Relaxed point defects in TiNb3Ni12 (Pmm2)

Each is one defect in a periodic cell, named by the atoms that it adds and removes. Nearby atoms may have rearranged, and its site needn't be the most stable one. Unless it was free, the lattice is the bulk crystal's, which may come from another functional.

One interstitial He atom (HeNb6Ni24Ti2), relaxed in r2SCAN with the lattice free:
33
Lattice="0.005 -10.1851 4.5319 4.2094 -10.1853 0.005 0.0005 20.3703 -0.0001" pbc="T T T"
He 1.487 0.003 0.025
Ni 0.03 2.529 0.141
Ni 0.009 7.647 0.132
Ni 0.009 12.73 0.132
Ni 0.031 17.848 0.141
Ni 2.135 -3.863 0.839
Ni 2.135 3.869 0.839
Ni 2.065 8.88 0.813
Ni 2.065 11.497 0.813
Ni 2.128 -6.369 0.865
Ni 2.128 6.375 0.865
Ni 2.18 -1.445 1
Ni 2.18 1.452 1
Ni 0.031 -3.824 2.284
Ni 0.013 -1.263 2.287
Ni 0.013 1.27 2.287
Ni 0.031 3.831 2.284
Ni 0.029 6.365 2.288
Ni 0.042 8.943 2.323
Ni 0.042 11.435 2.323
Ni 0.03 14.012 2.287
Ni 2.193 -10.182 2.794
Ni 2.135 -5.097 3.007
Ni 2.059 0.003 3.001
Ni 2.135 5.104 3.007
Nb 2.136 -7.606 3.149
Nb 2.137 7.613 3.149
Nb 2.141 -2.575 3.182
Nb 2.141 2.582 3.182
Nb 0.032 -5.097 4.514
Ti 0.038 0.003 4.526
Ti 3.94 0.003 4.532
Nb 0.033 5.104 4.514
